Relaxed structures from a DFT study of F on O's site next to interstitial H in SiO2 (P3221)

They can include metastable forms, forms that only their symmetry keeps from distorting, and reference structures, such as a clean host or a free molecule. Many lattices were held, and may come from another functional. Learned potentials proposed many of the starting structures, and made any amorphous part.

A supercell with the defect (1 F, 1 H, 95 O and 48 Si atoms, charge +1, net moment 1 μB), relaxed in HSE06:
145
Lattice="-12.2981 4.2602 0 -2.4596 -12.7805 0 7.3788 4.2602 10.8321" pbc="T T T"
Si -8.508 -6.32 0.008
Si -3.608 -6.262 0.007
O -4.617 -10.302 0.639
O -11.999 -6.02 0.621
O -12.02 2.485 0.647
O -7.1 2.49 0.644
O -7.059 -6.08 0.654
O -2.14 -6.025 0.652
O -4.69 -1.755 0.708
F -9.652 -1.709 0.712
O -7.203 -2.505 1.006
O -2.201 -2.495 1.125
O -9.561 1.724 1.138
O -4.628 1.753 1.139
O -2.157 -11.015 1.165
O -9.542 -6.757 1.164
O -4.588 -6.752 1.186
O -11.986 -2.463 1.257
Si -3.617 -10.789 1.806
Si -11.009 -6.536 1.786
Si -6.052 -6.543 1.824
Si -3.631 -2.26 1.818
Si -11.008 1.987 1.798
Si -6.075 2.004 1.79
Si -1.195 -6.505 1.867
Si -8.501 -2.29 1.868
O -11.531 -7.914 2.425
O 0.77 -3.662 2.437
O -9.145 -3.631 2.391
O -6.592 0.62 2.44
O -6.548 -7.924 2.477
O -1.683 -7.903 2.468
O -4.132 -3.651 2.452
O -1.67 0.61 2.451
O -8.466 -1.121 2.93
O -3.555 -9.667 2.966
O -10.958 -5.414 2.951
O -6.014 -5.397 2.961
O -1.123 -5.381 3.006
O -3.535 -1.151 2.982
O 1.373 -1.161 2.96
O -5.994 3.118 2.952
Si -7.517 -8.534 3.613
Si -2.624 -8.536 3.624
Si -10.035 -4.281 3.604
Si -5.07 -4.267 3.611
Si -0.156 -4.246 3.625
Si -7.518 0.023 3.609
Si -2.604 -0.001 3.616
Si -9.997 4.251 3.596
O -8.456 -7.383 4.235
O -10.939 -3.121 4.241
O -6.013 -3.114 4.233
O -8.483 1.135 4.238
O 1.369 1.132 4.242
O -3.55 -7.385 4.261
O -1.072 -3.093 4.259
O -3.548 1.139 4.25
O -9.04 -4.88 4.715
O -1.674 -9.151 4.77
O -4.143 -4.88 4.775
O 0.787 -4.882 4.766
O -6.611 -0.633 4.76
O -1.673 -0.603 4.787
O -9.057 3.638 4.755
O -4.152 3.628 4.795
Si -8.52 -6.256 5.384
Si -3.61 -6.258 5.414
Si 1.299 -6.264 5.41
Si -6.077 -2.008 5.412
Si -1.152 -1.982 5.427
Si -3.615 2.246 5.419
Si 1.313 2.248 5.405
Si -8.549 2.258 5.4
O -7.064 -6.003 6.021
O -2.15 -6.004 6.04
O -9.535 -1.77 6.031
O -7.082 2.485 6.025
O 2.773 2.483 6.04
O -4.628 -1.761 6.063
O 0.3 -1.743 6.076
O -2.161 2.487 6.066
O -4.607 -6.752 6.581
O 0.301 -6.774 6.565
O -7.083 -2.506 6.567
O -2.162 -2.495 6.576
O 2.757 -2.508 6.564
O -4.619 1.74 6.583
O 0.316 1.762 6.574
O -7.059 6.044 6.555
Si -6.071 -6.496 7.193
Si -1.157 -6.524 7.199
Si -8.542 -2.264 7.204
Si -3.618 -2.262 7.218
Si 1.307 -2.262 7.222
Si -6.086 1.997 7.188
Si -1.14 1.992 7.21
Si 3.78 1.994 7.202
O -1.704 -7.907 7.816
O -9.066 -3.643 7.842
O -1.636 0.595 7.843
O 3.286 0.601 7.845
O -4.139 4.903 7.836
O -4.136 -3.635 7.872
O 0.778 -3.641 7.858
O -6.605 0.634 7.869
O -6.01 3.138 8.34
O -6.02 -5.388 8.361
O -1.073 -5.429 8.377
O 3.819 -5.398 8.359
O 1.405 -1.151 8.387
O -3.531 -1.137 8.382
O -1.086 3.092 8.394
O 3.835 3.104 8.372
Si 2.308 -8.527 9.007
Si -5.078 -4.263 9.02
Si -0.138 -4.289 9.018
Si -2.517 -0.064 9.007
Si -7.546 -0.008 9.016
Si 2.351 -0.01 9.008
Si -5.088 4.295 8.973
Si -0.153 4.264 8.992
O 1.421 1.147 9.637
O 1.369 -7.398 9.66
O -1.092 -3.18 9.688
O -6.018 -3.13 9.668
O 3.84 -3.124 9.684
O -3.37 1.102 9.746
O -6.014 5.399 9.665
O -1.094 5.381 9.665
H -5.554 1.606 9.957
O -4.13 3.64 10.136
O 0.801 3.656 10.147
O -4.154 -4.898 10.18
O 0.813 -4.895 10.169
O -1.588 -0.674 10.159
O -6.599 -0.631 10.167
O 3.271 -0.62 10.187
O 5.711 3.643 10.164
Si 1.31 -6.279 10.82
Si -6.083 -2.012 10.825
Si -3.843 2.209 10.756
Si 1.305 2.271 10.775
Si 6.206 2.265 10.823
Si -1.17 6.506 10.823
